Relaxed structures: Ti2CSb

In Ti2CSb, every Ti atom was replaced by V, Mn or Nb. Each began in the structure of Ti2CSb, and the atoms and the lattice relaxed within its symmetry.

Ti2CSb (P63/mmc), relaxed in PBEsol (our DFT code):
{"group": "P6_3/mmc", "cell": {"a": 3.204, "c": 13.084}, "sites": [["C", "2a", 0, 0, 0], ["Sb", "2c", "1/3", "2/3", 0.25], ["Ti", "4f", "1/3", "2/3", 0.5826]]}

Ti2CSb (P63/mmc), relaxed in rev-vdW-DF2 (VASP):
{"group": "P6_3/mmc", "cell": {"a": 3.233, "c": 13.14}, "sites": [["C", "2a", 0, 0, 0], ["Sb", "2c", "1/3", "2/3", 0.25], ["Ti", "4f", "1/3", "2/3", 0.5824]]}

Ti2CSb (P63/mmc), relaxed in OFR2 (VASP):
{"group": "P6_3/mmc", "cell": {"a": 3.23, "c": 13.056}, "sites": [["C", "2a", 0, 0, 0], ["Sb", "2c", "1/3", "2/3", 0.25], ["Ti", "4f", "1/3", "2/3", 0.5832]]}

Ti2CSb (P63/mmc), relaxed in HSE06 (our DFT code):
{"group": "P6_3/mmc", "cell": {"a": 3.219, "c": 13.054}, "sites": [["C", "2a", 0, 0, 0], ["Sb", "2c", "1/3", "2/3", 0.25], ["Ti", "4f", "1/3", "2/3", 0.5826]]}

Ti2CSb (P63/mmc), relaxed in HISS (our DFT code):
{"group": "P6_3/mmc", "cell": {"a": 3.207, "c": 12.994}, "sites": [["C", "2a", 0, 0, 0], ["Sb", "2c", "1/3", "2/3", 0.25], ["Ti", "4f", "1/3", "2/3", 0.5826]]}

Ti2CSb (P63/mmc), relaxed in AM05 (SIESTA):
{"group": "P6_3/mmc", "cell": {"a": 3.21, "c": 13.126}, "sites": [["C", "2a", 0, 0, 0], ["Sb", "2c", "1/3", "2/3", 0.25], ["Ti", "4f", "1/3", "2/3", 0.5822]]}

V2CSb (P63/mmc), relaxed in PBEsol (our DFT code):
{"group": "P6_3/mmc", "cell": {"a": 3.142, "c": 12.355}, "sites": [["C", "2a", 0, 0, 0], ["Sb", "2c", "1/3", "2/3", 0.25], ["V", "4f", "1/3", "2/3", 0.5778]]}

V2CSb (P63/mmc), relaxed in rev-vdW-DF2 (VASP):
{"group": "P6_3/mmc", "cell": {"a": 3.176, "c": 12.406}, "sites": [["C", "2a", 0, 0, 0], ["Sb", "2c", "1/3", "2/3", 0.25], ["V", "4f", "1/3", "2/3", 0.5774]]}

V2CSb (P63/mmc), relaxed in OFR2 (VASP):
{"group": "P6_3/mmc", "cell": {"a": 3.171, "c": 12.308}, "sites": [["C", "2a", 0, 0, 0], ["Sb", "2c", "1/3", "2/3", 0.25], ["V", "4f", "1/3", "2/3", 0.5776]]}

V2CSb (P63/mmc), relaxed in HSE06 (our DFT code):
{"group": "P6_3/mmc", "cell": {"a": 3.164, "c": 12.298}, "sites": [["C", "2a", 0, 0, 0], ["Sb", "2c", "1/3", "2/3", 0.25], ["V", "4f", "1/3", "2/3", 0.5744]]}

V2CSb (P63/mmc), relaxed in HISS (our DFT code):
{"group": "P6_3/mmc", "cell": {"a": 3.166, "c": 12.225}, "sites": [["C", "2a", 0, 0, 0], ["Sb", "2c", "1/3", "2/3", 0.25], ["V", "4f", "1/3", "2/3", 0.5724]]}

V2CSb (P63/mmc), relaxed in AM05 (SIESTA):
{"group": "P6_3/mmc", "cell": {"a": 3.145, "c": 12.408}, "sites": [["C", "2a", 0, 0, 0], ["Sb", "2c", "1/3", "2/3", 0.25], ["V", "4f", "1/3", "2/3", 0.5776]]}

Mn2CSb (P63/mmc), spin-polarized, relaxed in PBEsol (our DFT code):
{"group": "P6_3/mmc", "cell": {"a": 3.085, "c": 12.257}, "sites": [["C", "2a", 0, 0, 0], ["Mn", "4f", "1/3", "2/3", 0.5735], ["Sb", "2c", "1/3", "2/3", 0.25]]}

Mn2CSb (P63/mmc), spin-polarized, relaxed in rev-vdW-DF2 (VASP):
{"group": "P6_3/mmc", "cell": {"a": 3.122, "c": 12.413}, "sites": [["C", "2a", 0, 0, 0], ["Mn", "4f", "1/3", "2/3", 0.5728], ["Sb", "2c", "1/3", "2/3", 0.25]]}

Mn2CSb (P63/mmc), spin-polarized, relaxed in OFR2 (VASP):
{"group": "P6_3/mmc", "cell": {"a": 3.126, "c": 12.53}, "sites": [["C", "2a", 0, 0, 0], ["Mn", "4f", "1/3", "2/3", 0.572], ["Sb", "2c", "1/3", "2/3", 0.25]]}

Mn2CSb (P63/mmc), spin-polarized, relaxed in HSE06 (our DFT code) (doubtful):
{"group": "P6_3/mmc", "cell": {"a": 3.231, "c": 14.012}, "sites": [["C", "2a", 0, 0, 0], ["Mn", "4f", "1/3", "2/3", 0.5784], ["Sb", "2c", "1/3", "2/3", 0.25]]}

Mn2CSb (P63/mmc), spin-polarized, relaxed in HISS (our DFT code) (doubtful):
{"group": "P6_3/mmc", "cell": {"a": 3.247, "c": 14.661}, "sites": [["C", "2a", 0, 0, 0], ["Mn", "4f", "1/3", "2/3", 0.5772], ["Sb", "2c", "1/3", "2/3", 0.25]]}

Mn2CSb (P63/mmc), spin-polarized, relaxed in AM05 (SIESTA):
{"group": "P6_3/mmc", "cell": {"a": 3.088, "c": 12.123}, "sites": [["C", "2a", 0, 0, 0], ["Mn", "4f", "1/3", "2/3", 0.5745], ["Sb", "2c", "1/3", "2/3", 0.25]]}

Nb2CSb (P63/mmc), relaxed in PBEsol (our DFT code):
{"group": "P6_3/mmc", "cell": {"a": 3.318, "c": 13.024}, "sites": [["C", "2a", 0, 0, 0], ["Nb", "4f", "1/3", "2/3", 0.5852], ["Sb", "2c", "1/3", "2/3", 0.25]]}

Nb2CSb (P63/mmc), relaxed in rev-vdW-DF2 (VASP):
{"group": "P6_3/mmc", "cell": {"a": 3.359, "c": 13.077}, "sites": [["C", "2a", 0, 0, 0], ["Nb", "4f", "1/3", "2/3", 0.5856], ["Sb", "2c", "1/3", "2/3", 0.25]]}

Nb2CSb (P63/mmc), relaxed in OFR2 (VASP):
{"group": "P6_3/mmc", "cell": {"a": 3.364, "c": 12.842}, "sites": [["C", "2a", 0, 0, 0], ["Nb", "4f", "1/3", "2/3", 0.5851], ["Sb", "2c", "1/3", "2/3", 0.25]]}

Nb2CSb (P63/mmc), relaxed in HSE06 (our DFT code):
{"group": "P6_3/mmc", "cell": {"a": 3.362, "c": 12.786}, "sites": [["C", "2a", 0, 0, 0], ["Nb", "4f", "1/3", "2/3", 0.5845], ["Sb", "2c", "1/3", "2/3", 0.25]]}

Nb2CSb (P63/mmc), relaxed in HISS (our DFT code):
{"group": "P6_3/mmc", "cell": {"a": 3.359, "c": 12.708}, "sites": [["C", "2a", 0, 0, 0], ["Nb", "4f", "1/3", "2/3", 0.5844], ["Sb", "2c", "1/3", "2/3", 0.25]]}

Nb2CSb (P63/mmc), relaxed in AM05 (SIESTA):
{"group": "P6_3/mmc", "cell": {"a": 3.324, "c": 13.073}, "sites": [["C", "2a", 0, 0, 0], ["Nb", "4f", "1/3", "2/3", 0.5843], ["Sb", "2c", "1/3", "2/3", 0.25]]}

V2CSb (P63/mmc), held on the lattice of Ti2CSb, relaxed in r2SCAN (our DFT code):
{"group": "P6_3/mmc", "cell": {"a": 3.239, "c": 13.142}, "sites": [["C", "2a", 0, 0, 0], ["Sb", "2c", "1/3", "2/3", 0.25], ["V", "4f", "1/3", "2/3", 0.5698]]}

V2CSb (P63/mmc), held on the lattice of Ti2CSb, relaxed in PBEsol (our DFT code):
{"group": "P6_3/mmc", "cell": {"a": 3.204, "c": 13.084}, "sites": [["C", "2a", 0, 0, 0], ["Sb", "2c", "1/3", "2/3", 0.25], ["V", "4f", "1/3", "2/3", 0.5717]]}

V2CSb (P63/mmc), held on the lattice of Ti2CSb, relaxed in rev-vdW-DF2 (VASP):
{"group": "P6_3/mmc", "cell": {"a": 3.233, "c": 13.141}, "sites": [["C", "2a", 0, 0, 0], ["Sb", "2c", "1/3", "2/3", 0.25], ["V", "4f", "1/3", "2/3", 0.5716]]}

V2CSb (P63/mmc), held on the lattice of Ti2CSb, relaxed in OFR2 (VASP):
{"group": "P6_3/mmc", "cell": {"a": 3.23, "c": 13.056}, "sites": [["C", "2a", 0, 0, 0], ["Sb", "2c", "1/3", "2/3", 0.25], ["V", "4f", "1/3", "2/3", 0.5713]]}

V2CSb (P63/mmc), held on the lattice of Ti2CSb, relaxed in HSE06 (our DFT code):
{"group": "P6_3/mmc", "cell": {"a": 3.219, "c": 13.055}, "sites": [["C", "2a", 0, 0, 0], ["Sb", "2c", "1/3", "2/3", 0.25], ["V", "4f", "1/3", "2/3", 0.5675]]}

V2CSb (P63/mmc), held on the lattice of Ti2CSb, relaxed in HISS (our DFT code):
{"group": "P6_3/mmc", "cell": {"a": 3.207, "c": 12.993}, "sites": [["C", "2a", 0, 0, 0], ["Sb", "2c", "1/3", "2/3", 0.25], ["V", "4f", "1/3", "2/3", 0.566]]}

V2CSb (P63/mmc), held on the lattice of Ti2CSb, relaxed in AM05 (SIESTA):
{"group": "P6_3/mmc", "cell": {"a": 3.21, "c": 13.125}, "sites": [["C", "2a", 0, 0, 0], ["Sb", "2c", "1/3", "2/3", 0.25], ["V", "4f", "1/3", "2/3", 0.5715]]}
